Relaxed structures from a DFT study of these cases:
- Al vacancy in Al6Re (Cmcm)
- Re vacancy in Al6Re (Cmcm)
- Al on Re's site in Al6Re (Cmcm)
- Re on Al's site in Al6Re (Cmcm)
- interstitial Al in Al6Re (Cmcm)
- interstitial Re in Al6Re (Cmcm)

They can include metastable forms and reference structures, such as a clean host or a free molecule. Learned potentials proposed many of the starting structures, and made any amorphous part.

A periodic cell (Al95Re16), relaxed in r2SCAN:
111
Lattice="0 13.1459 0 -7.59 6.573 -8.9986 -7.59 -6.573 8.9986" pbc="T T T"
Al -7.576 12.275 -8.093
Al -7.596 18.851 -8.085
Al -8.959 7.938 -6.748
Al -6.216 7.939 -6.748
Re -7.579 10.138 -6.749
Al -8.944 14.511 -6.75
Al -6.215 14.508 -6.749
Re -7.583 16.714 -6.749
Al -7.596 5.702 -5.408
Al -7.577 12.279 -5.409
Al -10.06 6.569 -4.503
Al -5.124 6.565 -4.496
Al -8.91 9.855 -4.493
Al -6.255 9.859 -4.493
Al -10.039 13.142 -4.486
Al -5.119 13.146 -4.491
Al -8.926 16.424 -4.511
Al -6.261 16.429 -4.497
Al -3.803 4.133 -3.569
Al -11.391 4.151 -3.621
Al -7.586 7.431 -3.591
Al -11.386 10.741 -3.617
Al -3.798 10.718 -3.566
Al -7.579 14.001 -3.584
Al -12.757 1.91 -2.27
Al -5.165 1.919 -2.252
Al -2.42 1.913 -2.258
Re -7.595 3.004 -2.253
Al -8.965 5.207 -2.264
Re -11.386 6.285 -2.259
Al -2.426 8.492 -2.26
Al -8.958 11.768 -2.254
Al -10.016 1.919 -2.238
Al -6.213 5.207 -2.227
Re -3.794 6.285 -2.249
Al -12.755 8.492 -2.247
Al -10.01 8.486 -2.242
Al -5.166 8.483 -2.23
Re -7.581 9.564 -2.246
Al -6.216 11.772 -2.236
Re -11.384 12.858 -2.25
Re -3.796 12.858 -2.24
Al -7.593 0.877 -0.905
Al -11.388 4.145 -0.932
Al -3.796 4.168 -0.882
Al -7.601 7.424 -0.915
Al -11.393 10.706 -0.93
Al -3.802 10.725 -0.877
Al -10.064 0.018 -0.005
Al -5.133 0.004 0
Al -2.469 -0.004 0.004
Al -13.845 3.283 -0.005
Al -8.915 3.328 -0.001
Al -6.264 3.278 0.002
Al -1.32 3.279 -0.006
Al -12.709 6.573 -0.008
Al -10.06 6.567 0.006
Al -2.449 6.568 -0.012
Al -8.916 9.839 0.006
Al -13.851 9.859 -0.002
Al -6.293 9.861 0.039
Al -1.336 9.855 0.012
Al -12.715 13.139 -0.003
Al -5.116 6.625 0.065
Al -11.379 2.437 0.91
Al -3.793 2.414 0.912
Al -7.572 5.751 0.937
Al -11.365 8.995 0.917
Al -3.883 8.961 0.942
Al -7.615 12.307 0.913
Re -11.389 0.297 2.25
Re -3.799 0.273 2.25
Al -8.968 1.399 2.249
Al -6.228 1.368 2.249
Re -7.578 3.585 2.25
Al -2.395 4.632 2.25
Al -12.751 4.658 2.249
Al -10.007 4.675 2.25
Re -3.681 6.809 2.25
Re -11.395 6.86 2.25
Re -7.653 10.218 2.25
Al -5.218 11.227 2.249
Al -10.01 11.256 2.249
Al -5.157 4.698 2.25
Al -8.853 7.912 2.251
Al -12.744 11.223 2.25
Al -2.445 11.2 2.25
Al -7.615 -0.836 3.583
Al -11.38 2.437 3.59
Al -3.793 2.413 3.588
Al -7.573 5.748 3.566
Al -11.364 8.995 3.583
Al -3.885 8.962 3.557
Al -5.116 6.625 4.435
Al -10.064 0.018 4.505
Al -5.133 0.003 4.499
Al -8.915 3.325 4.5
Al -6.264 3.276 4.497
Al -10.061 6.566 4.494
Al -8.916 9.842 4.494
Al -6.293 9.865 4.462
Al -7.592 0.874 5.408
Al -7.602 7.427 5.411
Re -7.582 -3.582 6.745
Al -6.215 -1.374 6.737
Al -6.213 5.207 6.725
Al -8.958 -1.378 6.755
Re -7.595 3.004 6.753
Al -8.965 5.207 6.763
Al -7.587 -5.718 8.087
Al -7.579 0.859 8.087

A periodic cell (Al97Re15), relaxed in r2SCAN:
112
Lattice="0 13.1459 0 -7.59 6.573 -8.9986 -7.59 -6.573 8.9986" pbc="T T T"
Al -7.591 12.26 -8.106
Al -7.59 18.868 -8.1
Al -8.952 14.517 -6.75
Al -8.954 7.929 -6.75
Al -6.227 7.929 -6.749
Re -7.591 10.127 -6.749
Al -6.229 14.517 -6.749
Re -7.591 16.726 -6.749
Al -7.591 5.722 -5.399
Al -7.591 12.26 -5.393
Al -10.053 6.59 -4.489
Al -5.129 6.588 -4.49
Al -8.917 9.84 -4.502
Al -6.265 9.842 -4.502
Al -10.046 13.194 -4.502
Al -5.136 13.193 -4.502
Al -8.922 16.423 -4.516
Al -6.26 16.424 -4.516
Al -11.377 10.752 -3.638
Al -3.803 10.752 -3.638
Al -7.591 14.052 -3.621
Al -11.305 4.138 -3.529
Al -3.875 4.137 -3.529
Al -7.59 7.428 -3.516
Re -7.592 3.028 -2.257
Al -12.767 8.494 -2.285
Al -10.025 8.501 -2.278
Al -5.157 8.501 -2.278
Al -2.415 8.495 -2.284
Al -8.957 11.816 -2.332
Al -6.225 11.816 -2.331
Re -11.383 12.872 -2.254
Re -3.8 12.872 -2.254
Al -12.747 1.928 -2.222
Al -10.005 1.921 -2.214
Al -5.178 1.922 -2.216
Al -2.435 1.928 -2.221
Al -8.949 5.236 -2.227
Al -6.233 5.236 -2.226
Re -11.39 6.299 -2.247
Re -3.792 6.299 -2.247
Re -7.591 9.604 -2.228
Al -11.467 10.711 -0.971
Al -3.716 10.71 -0.972
Al -7.592 0.895 -0.905
Al -11.395 4.18 -0.861
Al -3.789 4.179 -0.862
Al -7.592 7.549 -0.77
Al -8.988 9.966 -0.07
Al -6.195 9.962 -0.07
Al -12.719 0.018 -0.011
Al -2.463 0.016 -0.011
Al -13.854 3.267 0.002
Al -8.93 3.272 -0.007
Al -6.252 3.269 -0.006
Al -1.327 3.27 0.002
Al -10.065 6.531 -0.002
Al -5.117 6.535 -0.002
Al -12.726 6.622 0.002
Al -2.456 6.62 0.002
Al -13.85 9.849 0.016
Al -1.332 9.851 0.015
Al -10.034 13.092 0.002
Al -5.148 13.095 0.002
Al -7.59 5.618 0.842
Al -11.393 2.398 0.895
Al -3.788 2.4 0.898
Al -11.329 9.017 0.929
Al -3.851 9.017 0.929
Al -7.59 12.238 0.893
Re -11.402 0.279 2.249
Re -3.779 0.279 2.249
Al -8.988 1.346 2.247
Re -7.591 3.523 2.249
Al -12.762 4.637 2.248
Al -10.025 4.627 2.249
Al -5.157 4.627 2.249
Re -11.401 6.845 2.25
Re -3.781 6.845 2.249
Al -7.591 9.953 2.249
Al -12.79 11.236 2.248
Al -2.392 11.236 2.25
Al -5.119 11.261 2.247
Al -6.193 1.346 2.251
Al -2.42 4.638 2.251
Al -9.004 7.777 2.25
Al -6.177 7.777 2.251
Al -10.062 11.26 2.25
Al -7.591 -0.908 3.605
Al -11.394 2.4 3.6
Al -3.788 2.399 3.603
Al -11.332 9.017 3.569
Al -3.852 9.017 3.568
Al -7.592 5.615 3.661
Al -10.034 -0.05 4.496
Al -5.148 -0.053 4.496
Al -8.93 3.268 4.504
Al -6.252 3.271 4.505
Al -10.065 6.535 4.501
Al -5.117 6.531 4.5
Al -8.988 -3.184 4.568
Al -6.194 -3.18 4.568
Al -7.59 7.551 5.266
Al -7.59 0.894 5.405
Re -7.591 -3.541 6.727
Al -8.949 5.237 6.723
Al -6.234 5.237 6.724
Al -8.957 -1.329 6.829
Al -6.226 -1.329 6.831
Re -7.591 3.028 6.755
Al -7.592 -5.718 8.014
Al -7.591 0.906 8.12

A periodic cell (Al95Re17), relaxed in r2SCAN:
112
Lattice="0 13.1459 0 -7.59 6.573 -8.9986 -7.59 -6.573 8.9986" pbc="T T T"
Al -7.591 12.261 -8.12
Al -7.591 18.895 -8.093
Al -8.962 14.524 -6.777
Al -6.22 14.523 -6.777
Re -7.591 16.731 -6.768
Al -8.963 7.949 -6.721
Al -6.218 7.949 -6.721
Re -7.591 10.152 -6.724
Al -7.591 5.703 -5.41
Al -7.591 12.318 -5.434
Al -8.919 3.297 -4.5
Al -6.263 3.297 -4.5
Al -10.06 6.536 -4.498
Al -5.122 6.536 -4.499
Al -8.922 9.882 -4.483
Al -6.26 9.882 -4.483
Al -10.071 13.16 -4.504
Al -5.111 13.16 -4.504
Al -11.422 4.122 -3.559
Al -3.76 4.121 -3.559
Al -7.591 7.449 -3.605
Al -11.43 10.764 -3.637
Al -3.752 10.764 -3.637
Al -7.591 13.998 -3.569
Re -7.591 2.998 -2.252
Al -8.965 5.2 -2.252
Al -6.218 5.2 -2.252
Al -10.017 8.491 -2.254
Al -5.165 8.491 -2.254
Re -11.355 12.867 -2.254
Re -3.828 12.867 -2.254
Al -12.818 1.861 -2.239
Al -10.022 1.93 -2.229
Al -5.161 1.93 -2.23
Al -2.365 1.861 -2.238
Re -11.393 6.287 -2.249
Re -3.789 6.287 -2.249
Al -12.758 8.503 -2.226
Al -2.425 8.503 -2.225
Re -7.591 9.572 -2.237
Al -8.961 11.775 -2.246
Al -6.221 11.775 -2.245
Al -11.398 10.718 -0.952
Al -3.784 10.718 -0.952
Al -7.591 0.869 -0.884
Al -11.407 4.154 -0.894
Al -3.776 4.154 -0.894
Al -7.592 7.411 -0.928
Al -13.856 3.272 0.025
Al -8.921 3.315 -0.002
Al -6.262 3.315 -0.002
Al -1.326 3.273 0.025
Al -10.05 6.546 0.006
Al -5.133 6.547 0.006
Al -12.711 6.58 0.01
Al -2.472 6.58 0.01
Al -13.855 9.912 -0.024
Al -8.923 9.871 0.007
Al -6.259 9.87 0.007
Al -1.327 9.912 -0.024
Al -12.718 13.135 -0.026
Al -10.058 13.116 0.008
Al -5.124 13.116 0.007
Al -2.464 13.134 -0.026
Al -11.371 2.424 0.926
Al -3.811 2.424 0.926
Al -7.591 5.725 0.945
Al -11.375 8.978 0.868
Al -3.808 8.978 0.869
Al -7.591 12.27 0.944
Re -11.398 0.276 2.245
Re -3.784 0.276 2.245
Al -8.963 1.347 2.228
Al -6.218 1.347 2.228
Re -7.591 3.551 2.243
Al -12.753 4.668 2.242
Al -2.429 4.668 2.242
Al -12.762 11.23 2.227
Al -2.42 11.229 2.228
Al -10.01 4.65 2.294
Al -5.172 4.65 2.294
Re -11.366 6.868 2.264
Re -3.816 6.868 2.264
Al -8.938 7.895 2.265
Al -6.245 7.895 2.267
Re -7.591 10.124 2.278
Al -10.01 11.225 2.269
Al -5.172 11.225 2.269
Al -11.438 9.047 3.532
Al -3.744 9.047 3.532
Al -11.41 2.403 3.603
Al -3.772 2.403 3.603
Al -7.591 -0.901 3.655
Al -7.591 5.606 3.669
Al -10.057 0.069 4.507
Al -5.126 0.069 4.507
Al -8.926 3.17 4.481
Al -6.256 3.17 4.481
Al -10.015 6.723 4.522
Al -5.167 6.722 4.522
Al -8.923 9.756 4.524
Al -6.259 9.757 4.524
Re -7.591 7.437 5.311
Al -7.591 0.858 5.456
Al -8.925 5.314 6.555
Al -6.258 5.314 6.555
Re -7.591 3.04 6.74
Re -7.591 -3.501 6.812
Al -8.962 -1.338 6.757
Al -6.221 -1.338 6.756
Al -7.591 -5.736 7.994
Al -7.591 0.939 8.148

A periodic cell (Al95Re17), relaxed in r2SCAN:
112
Lattice="0 13.1459 0 -7.59 6.573 -8.9986 -7.59 -6.573 8.9986" pbc="T T T"
Al -7.601 12.282 -8.094
Al -7.59 18.855 -8.088
Al -8.964 7.946 -6.761
Al -6.231 7.938 -6.759
Re -7.598 10.146 -6.753
Al -6.209 14.529 -6.775
Re -7.604 16.722 -6.753
Al -8.956 14.51 -6.735
Al -7.596 5.724 -5.399
Al -7.576 12.288 -5.412
Al -8.919 3.298 -4.503
Al -10.056 6.624 -4.474
Al -5.129 6.558 -4.507
Al -8.917 9.846 -4.481
Al -6.268 9.842 -4.508
Al -10.049 13.132 -4.49
Al -5.122 13.202 -4.5
Al -6.261 16.42 -4.511
Al -3.809 4.115 -3.56
Al -11.386 4.189 -3.627
Al -3.791 10.761 -3.646
Al -7.61 14.022 -3.584
Al -7.591 7.428 -3.513
Al -11.393 10.694 -3.546
Al -12.763 1.929 -2.277
Al -10.018 1.938 -2.289
Al -2.424 1.921 -2.256
Re -7.586 3.03 -2.257
Re -3.788 6.282 -2.265
Al -12.77 8.507 -2.284
Al -5.159 8.484 -2.263
Al -2.426 8.487 -2.282
Al -6.207 11.8 -2.309
Re -11.393 12.885 -2.261
Re -3.791 12.863 -2.254
Al -5.166 1.918 -2.215
Al -8.968 5.23 -2.246
Al -6.21 5.221 -2.24
Re -11.402 6.292 -2.242
Re -7.566 9.605 -2.236
Al -10.061 8.533 -2.12
Al -8.986 11.773 -2.115
Al -3.773 10.695 -0.957
Al -7.592 0.921 -0.893
Al -11.402 4.128 -0.942
Al -3.801 4.179 -0.881
Al -11.254 10.773 -0.861
Al -7.636 7.549 -0.748
Al -10.068 0.066 -0.008
Al -13.861 3.288 -0.005
Al -8.941 3.287 -0.005
Al -6.264 3.288 -0.005
Al -1.337 3.286 -0.005
Al -10.068 6.508 -0.001
Al -12.715 6.582 0.002
Al -5.135 6.628 -0.011
Al -2.471 6.584 -0.007
Al -13.806 9.861 -0.005
Re -8.954 9.86 -0.005
Al -6.205 9.86 -0.005
Al -1.314 9.86 -0.005
Al -12.715 13.136 -0.012
Al -5.135 13.091 0.002
Al -2.471 13.135 -0.002
Al -7.638 12.17 0.738
Al -11.403 2.446 0.932
Al -3.802 2.394 0.87
Al -7.592 5.654 0.885
Al -11.255 8.947 0.851
Al -3.773 9.024 0.947
Al -8.986 7.947 2.106
Al -10.061 11.186 2.11
Re -11.402 0.282 2.232
Al -8.968 1.344 2.236
Al -6.211 1.353 2.23
Re -7.586 3.544 2.247
Al -5.167 4.656 2.207
Al -2.424 4.653 2.246
Re -3.791 6.856 2.244
Re -7.566 10.115 2.227
Re -3.788 0.292 2.255
Al -12.763 4.645 2.267
Al -10.018 4.636 2.28
Re -11.393 6.835 2.251
Al -6.208 7.92 2.3
Al -12.771 11.213 2.275
Al -5.159 11.235 2.254
Al -2.426 11.233 2.273
Al -7.591 -0.854 3.503
Al -3.809 2.459 3.549
Al -11.392 9.026 3.537
Al -11.386 2.385 3.617
Al -7.61 5.697 3.576
Al -3.791 8.959 3.636
Al -6.268 -3.269 4.499
Al -10.056 -0.05 4.464
Al -5.13 0.018 4.497
Al -8.919 3.276 4.493
Al -6.26 3.299 4.501
Al -5.122 6.519 4.49
Al -10.049 6.588 4.48
Al -8.917 9.873 4.471
Al -7.596 0.849 5.39
Al -7.576 7.432 5.402
Re -7.598 -3.572 6.744
Al -6.231 -1.364 6.749
Re -7.604 2.998 6.744
Al -8.956 5.21 6.725
Al -8.964 -1.372 6.752
Al -6.209 5.191 6.764
Al -7.6 -5.709 8.084
Al -7.59 0.866 8.08

A periodic cell (Al95Re17), relaxed in r2SCAN:
112
Lattice="0 13.1459 0 -7.59 6.573 -8.9986 -7.59 -6.573 8.9986" pbc="T T T"
Al -7.575 12.284 -8.085
Al -7.605 18.857 -8.081
Al -8.956 7.939 -6.746
Al -6.219 7.946 -6.746
Re -7.577 10.144 -6.747
Al -8.916 14.521 -6.748
Al -6.188 14.518 -6.747
Re -7.56 16.722 -6.747
Al -7.606 5.71 -5.41
Al -7.575 12.285 -5.41
Al -6.254 3.289 -4.491
Al -10.061 6.59 -4.51
Al -5.133 6.57 -4.488
Al -8.91 9.86 -4.489
Al -6.256 9.89 -4.49
Al -10.025 13.156 -4.492
Al -5.113 13.158 -4.493
Al -8.919 16.426 -4.516
Al -11.452 4.162 -3.633
Al -3.816 4.157 -3.554
Al -7.598 7.457 -3.614
Al -3.795 10.726 -3.557
Al -11.389 10.766 -3.629
Al -7.576 14.016 -3.588
Re -7.596 3.011 -2.251
Al -8.986 5.196 -2.329
Re -11.399 6.296 -2.267
Al -12.762 8.509 -2.261
Al -10.021 8.508 -2.254
Al -5.169 8.507 -2.281
Al -2.425 8.512 -2.25
Al -8.956 11.786 -2.258
Re -11.388 12.885 -2.261
Al -12.759 1.934 -2.213
Al -10.015 1.939 -2.245
Al -5.171 1.936 -2.233
Al -2.43 1.935 -2.242
Al -6.247 5.239 -2.167
Re -3.798 6.312 -2.234
Re -7.577 9.573 -2.224
Al -6.224 11.785 -2.243
Re -3.809 12.87 -2.228
Al -7.611 0.884 -0.902
Al -11.386 4.154 -0.937
Al -3.799 4.193 -0.866
Al -7.671 7.413 -0.942
Al -11.406 10.729 -0.941
Al -3.863 10.735 -0.861
Al -10.066 0.006 0
Al -5.131 0.05 0.006
Al -2.471 0.017 0.015
Al -13.846 3.317 -0.004
Al -8.924 3.325 -0.006
Al -6.275 3.322 0.01
Al -1.32 3.286 -0.006
Al -10.055 6.547 -0.001
Al -12.703 6.585 -0.002
Al -5.135 6.634 -0.017
Al -2.436 6.583 -0.003
Al -13.845 9.863 -0.004
Al -8.921 9.949 -0.013
Al -1.329 9.854 0.02
Al -12.723 13.143 -0.007
Al -6.273 9.618 0.121
Al -11.388 2.441 0.911
Al -3.79 2.42 0.907
Al -11.347 9.019 0.916
Al -3.799 8.983 0.942
Al -7.588 12.303 0.911
Al -7.49 5.785 0.959
Re -11.4 0.303 2.252
Re -3.806 0.286 2.252
Al -8.973 1.383 2.251
Al -6.23 1.396 2.252
Re -7.613 3.59 2.251
Al -2.406 4.617 2.252
Al -12.734 4.669 2.251
Al -9.982 4.696 2.252
Al -5.205 4.707 2.252
Re -3.698 6.815 2.252
Re -11.357 6.876 2.252
Re -6.122 7.706 2.254
Al -8.874 7.941 2.252
Re -7.65 10.197 2.252
Al -12.749 11.233 2.252
Al -5.199 11.22 2.251
Al -2.439 11.209 2.252
Al -10.021 11.268 2.252
Al -7.489 5.783 3.546
Al -7.589 -0.841 3.591
Al -11.388 2.442 3.592
Al -3.791 2.42 3.597
Al -11.346 9.018 3.589
Al -3.799 8.983 3.562
Al -6.272 9.621 4.384
Al -8.921 -3.195 4.517
Al -10.066 0.008 4.504
Al -5.131 0.05 4.498
Al -8.924 3.325 4.51
Al -6.274 3.321 4.494
Al -10.055 6.546 4.504
Al -5.134 6.634 4.522
Al -7.611 0.883 5.407
Al -7.669 7.416 5.443
Re -7.577 -3.573 6.728
Al -6.224 -1.361 6.748
Al -6.247 5.239 6.67
Al -8.956 -1.359 6.762
Re -7.596 3.012 6.754
Al -8.986 5.197 6.831
Al -7.599 -5.691 8.115
Al -7.578 0.871 8.093

A periodic cell (Al96Re17), relaxed in r2SCAN:
113
Lattice="0 13.1459 0 -7.59 6.573 -8.9986 -7.59 -6.573 8.9986" pbc="T T T"
Al -7.604 12.131 -8.256
Al -7.592 18.908 -8.012
Al -8.998 7.898 -6.817
Al -6.198 7.901 -6.843
Al -8.971 14.542 -6.792
Al -6.234 14.524 -6.827
Re -7.593 16.724 -6.755
Re -7.604 10.101 -6.701
Al -7.622 12.405 -5.586
Al -7.591 5.611 -5.2
Al -10.026 6.575 -4.482
Al -5.166 6.571 -4.534
Al -7.581 8.081 -4.471
Al -8.999 10.222 -4.456
Al -6.215 10.322 -4.496
Al -10.053 13.112 -4.507
Al -5.173 13.141 -4.5
Al -6.27 16.318 -4.539
Al -8.931 16.399 -4.493
Al -3.657 10.87 -3.731
Al -11.371 4.17 -3.575
Al -3.716 4.2 -3.61
Al -11.464 10.726 -3.587
Al -7.608 13.973 -3.575
Al -4.975 8.778 -2.578
Al -6.046 4.845 -2.426
Al -12.766 1.93 -2.274
Al -5.173 1.925 -2.277
Re -7.521 9.622 -2.326
Re -11.409 12.879 -2.258
Al -10.04 1.916 -2.247
Al -2.43 1.956 -2.234
Re -7.63 2.961 -2.224
Al -8.879 5.233 -2.238
Re -11.339 6.294 -2.23
Re -3.92 6.357 -2.237
Al -12.66 8.52 -2.223
Al -2.367 8.465 -2.183
Al -8.958 11.816 -2.229
Al -6.194 11.833 -2.18
Re -3.772 12.908 -2.245
Al -6.868 7.166 -2.036
Al -9.656 8.231 -2.031
Al -11.394 10.706 -0.953
Al -3.764 10.719 -0.994
Al -7.61 0.842 -0.909
Al -11.362 4.176 -0.88
Al -3.811 4.231 -0.841
Al -6.187 9.909 -0.055
Al -8.937 10.079 -0.06
Al -5.112 0.032 0.003
Al -13.846 3.207 -0.002
Al -6.272 3.186 0.029
Al -1.343 3.227 -0.001
Al -8.932 3.282 0.025
Al -12.678 6.57 -0.01
Al -2.529 6.591 -0.007
Al -5.235 6.83 0.049
Al -13.847 9.931 -0.012
Al -1.326 9.968 -0.005
Al -12.723 13.126 -0.019
Al -10.067 13.086 0
Al -2.457 13.106 -0.002
Al -9.994 6.585 0.087
Re -7.704 7.845 0.201
Al -11.379 2.396 0.901
Al -3.802 2.394 0.889
Al -11.376 8.999 0.919
Al -7.548 12.287 0.936
Al -7.603 5.604 1.035
Al -3.738 9.08 0.972
Al -12.76 4.636 2.144
Al -2.441 4.658 2.144
Re -11.375 0.263 2.24
Al -8.97 1.335 2.223
Re -7.603 10.137 2.23
Re -3.808 0.273 2.26
Al -6.218 1.337 2.279
Re -7.598 3.517 2.285
Al -5.175 4.648 2.294
Re -11.445 6.85 2.267
Re -3.78 6.872 2.254
Al -6.201 7.929 2.32
Al -12.775 11.237 2.275
Al -10.022 11.217 2.29
Al -5.17 11.219 2.267
Al -2.415 11.246 2.315
Al -10.032 4.633 2.374
Al -9.044 7.921 2.356
Al -7.607 -0.858 3.59
Al -11.472 2.398 3.608
Al -3.753 2.44 3.566
Al -11.428 8.992 3.591
Al -3.798 8.981 3.631
Al -7.629 5.444 3.914
Al -8.915 -3.259 4.499
Al -6.263 -3.212 4.502
Al -5.104 0.011 4.537
Al -10.066 0.074 4.53
Al -8.939 3.075 4.497
Al -6.241 3.146 4.508
Al -5.125 6.549 4.481
Al -10.076 6.661 4.504
Al -7.579 7.548 5.261
Al -7.554 0.799 5.513
Re -7.596 -3.557 6.749
Al -8.935 5.241 6.67
Al -6.241 5.227 6.692
Al -6.203 -1.366 6.81
Al -8.986 -1.336 6.801
Re -7.587 3.006 6.753
Al -7.597 -5.75 8.022
Al -7.579 0.957 8.207

A periodic cell (Al96Re17), relaxed in r2SCAN:
113
Lattice="0 13.1459 0 -7.59 6.573 -8.9986 -7.59 -6.573 8.9986" pbc="T T T"
Al -7.592 18.75 -8.305
Al -7.585 12.37 -7.956
Re -7.585 10.096 -6.804
Re -7.587 16.714 -6.763
Al -8.974 7.899 -6.702
Al -6.195 7.9 -6.704
Al -8.933 14.511 -6.718
Al -6.239 14.52 -6.742
Al -7.586 5.741 -5.487
Al -7.588 12.169 -5.287
Al -8.909 3.363 -4.492
Al -6.27 3.36 -4.494
Al -10.046 6.518 -4.51
Al -5.131 6.529 -4.506
Al -8.921 9.818 -4.499
Al -6.26 9.815 -4.498
Al -10.089 13.158 -4.486
Al -5.096 13.168 -4.491
Al -11.455 10.801 -3.689
Al -3.76 10.797 -3.684
Al -11.392 4.127 -3.576
Al -3.798 4.141 -3.57
Al -7.59 7.409 -3.552
Al -7.598 14.071 -3.643
Al -8.946 5.224 -2.271
Al -6.237 5.229 -2.268
Re -11.367 6.294 -2.261
Re -3.814 6.306 -2.255
Al -9.996 8.49 -2.259
Al -5.18 8.498 -2.254
Re -7.589 9.57 -2.254
Al -8.969 11.789 -2.33
Al -6.208 11.8 -2.324
Re -11.424 12.889 -2.267
Re -3.723 12.906 -2.276
Al -10.02 1.932 -2.232
Al -5.202 1.915 -2.247
Re -7.591 3.025 -2.233
Al -12.724 8.486 -2.205
Al -2.443 8.492 -2.196
Al -12.819 1.909 -2.119
Al -2.506 2.059 -2.05
Al -11.36 10.736 -0.965
Al -7.599 0.864 -0.939
Al -11.314 4.147 -0.928
Al -3.885 4.189 -0.89
Al -3.854 10.76 -0.93
Al -7.594 7.431 -0.777
Al -12.731 -0.006 0.01
Al -2.429 0.016 0.001
Al -6.279 3.337 0.033
Al -8.9 3.363 0.029
Al -13.79 3.653 -0.041
Al -1.381 3.659 -0.028
Al -12.737 6.484 -0.016
Al -10.058 6.492 0.033
Al -5.122 6.524 0.036
Al -2.432 6.501 -0.008
Al -13.851 9.848 -0.021
Al -1.316 9.796 0.003
Al -8.921 9.924 -0.04
Al -6.266 9.912 -0.038
Al -10.067 13.112 -0.035
Al -5.107 13.14 -0.041
Al -11.46 8.947 0.8
Al -3.712 8.935 0.799
Al -11.407 2.417 0.897
Al -3.764 2.415 0.895
Al -7.58 12.298 0.904
Al -7.583 5.958 1.527
Al -9.186 8.099 2.063
Al -5.98 8.103 2.074
Re -11.377 0.263 2.233
Re -3.794 0.262 2.23
Al -8.965 1.349 2.167
Al -6.21 1.348 2.171
Re -11.47 6.861 2.235
Re -3.707 6.858 2.244
Re -7.586 10.155 2.227
Al -12.779 11.245 2.198
Al -10.021 11.214 2.23
Al -5.154 11.213 2.223
Al -2.395 11.244 2.188
Re -7.587 3.544 2.282
Al -12.759 4.635 2.337
Al -10.029 4.637 2.331
Al -5.147 4.637 2.335
Al -2.418 4.632 2.334
Al -11.497 9.066 3.498
Al -3.681 9.059 3.499
Al -7.591 -0.887 3.567
Al -11.436 2.384 3.59
Al -3.732 2.379 3.595
Re -7.589 7.727 3.941
Al -7.572 5.249 4.212
Al -9.987 6.792 4.436
Al -8.965 -3.295 4.512
Al -6.224 -3.29 4.515
Al -5.117 0.046 4.483
Al -10.059 0.052 4.488
Al -8.967 2.998 4.455
Al -6.206 2.99 4.45
Al -5.211 6.787 4.484
Al -7.59 0.777 5.457
Al -7.913 7.149 6.326
Al -8.979 -1.352 6.678
Al -6.208 -1.355 6.671
Re -7.571 2.972 6.68
Re -7.608 -3.561 6.754
Al -9.083 4.973 6.918
Al -6.201 5.156 6.885
Al -7.581 0.86 8.099
Al -7.568 -5.12 8.88

A periodic cell (Al96Re17), relaxed in r2SCAN:
113
Lattice="0 13.1459 0 -7.59 6.573 -8.9986 -7.59 -6.573 8.9986" pbc="T T T"
Al -7.622 12.31 -8.146
Al -7.635 18.795 -8.109
Re -7.598 10.147 -6.772
Al -8.956 7.948 -6.659
Al -6.224 7.944 -6.721
Al -6.225 14.501 -6.738
Re -7.593 16.694 -6.713
Al -8.984 14.489 -6.635
Al -7.579 5.715 -5.405
Al -7.591 12.273 -5.42
Al -8.917 3.277 -4.488
Al -10.059 6.575 -4.48
Al -5.106 6.63 -4.468
Al -6.262 9.828 -4.517
Al -8.912 9.853 -4.508
Al -10.1 13.171 -4.476
Al -5.127 13.183 -4.503
Al -6.26 16.378 -4.495
Al -3.921 4.164 -3.571
Al -11.334 10.783 -3.595
Al -7.601 14.03 -3.6
Al -11.266 4.166 -3.55
Al -7.586 7.417 -3.526
Al -3.923 10.677 -3.502
Al -2.278 14.943 -2.489
Al -12.811 8.529 -2.443
Al -2.364 8.497 -2.423
Al -12.761 1.883 -2.304
Al -5.101 1.925 -2.268
Al -10.03 8.512 -2.27
Re -7.593 9.593 -2.25
Al -8.937 11.788 -2.26
Al -6.22 11.806 -2.251
Re -3.745 12.856 -2.253
Al -10.01 1.95 -2.24
Re -7.581 3.005 -2.229
Al -8.948 5.217 -2.199
Al -6.221 5.216 -2.218
Re -11.402 6.318 -2.248
Re -3.775 6.297 -2.224
Al -5.153 8.488 -2.198
Re -11.3 12.882 -2.204
Al -1.526 11.598 -1.594
Al -7.572 0.838 -0.924
Al -3.759 4.108 -0.927
Al -11.406 4.177 -0.888
Al -11.352 10.727 -0.907
Al -7.59 7.544 -0.788
Al -3.883 10.761 -0.794
Al -10.093 6.546 -0.061
Al -12.692 0.049 0.045
Al -10.031 -0.009 0.02
Al -5.117 0.023 -0.01
Al -8.93 3.138 0.001
Al -1.334 3.109 -0.022
Al -13.872 3.231 -0.026
Al -6.221 3.159 0.002
Al -5.085 6.469 -0.014
Al -12.75 6.658 -0.016
Al -2.447 6.746 0.021
Al -13.863 9.829 0.018
Al -8.927 9.899 -0.009
Al -6.281 9.903 0
Al -2.479 0.243 0.05
Al -1.332 9.579 0.083
Al -7.602 5.433 0.576
Al -11.404 2.405 0.897
Al -11.419 9.018 0.92
Al -7.58 12.236 0.915
Al -3.789 2.48 1.019
Al -3.814 8.973 0.975
Al -8.994 7.912 1.921
Al -6.23 7.883 1.938
Al -10.041 4.612 2.056
Al -8.989 1.311 2.207
Al -6.186 1.315 2.223
Al -5.174 4.614 2.192
Al -12.789 4.671 2.215
Re -11.377 6.856 2.219
Al -10.032 11.244 2.18
Al -5.151 11.241 2.176
Al -2.408 11.218 2.245
Re -11.396 0.295 2.275
Re -3.781 0.279 2.266
Re -7.595 3.473 2.267
Al -2.416 4.677 2.263
Re -3.863 6.836 2.306
Re -7.593 10.083 2.329
Al -12.78 11.238 2.302
Al -7.628 5.808 3.183
Al -7.585 -0.769 3.572
Al -11.298 2.479 3.573
Al -11.31 9.001 3.591
Al -3.863 2.368 3.697
Al -3.902 8.977 3.655
Al -7.596 8.283 4.269
Al -10.117 6.457 4.382
Al -10.013 -0.083 4.513
Al -5.169 -0.077 4.503
Al -9.007 -2.764 4.577
Al -6.159 -2.8 4.572
Al -7.611 1.581 4.642
Al -8.96 3.902 4.576
Al -6.309 3.869 4.562
Al -5.266 6.502 4.632
Re -7.946 6.255 5.614
Re -7.57 -3.635 6.663
Re -7.586 3.107 6.72
Al -8.949 -1.391 6.94
Al -6.231 -1.372 6.867
Al -6.079 5.228 6.996
Al -7.573 0.815 7.818
Al -7.571 -5.786 7.98
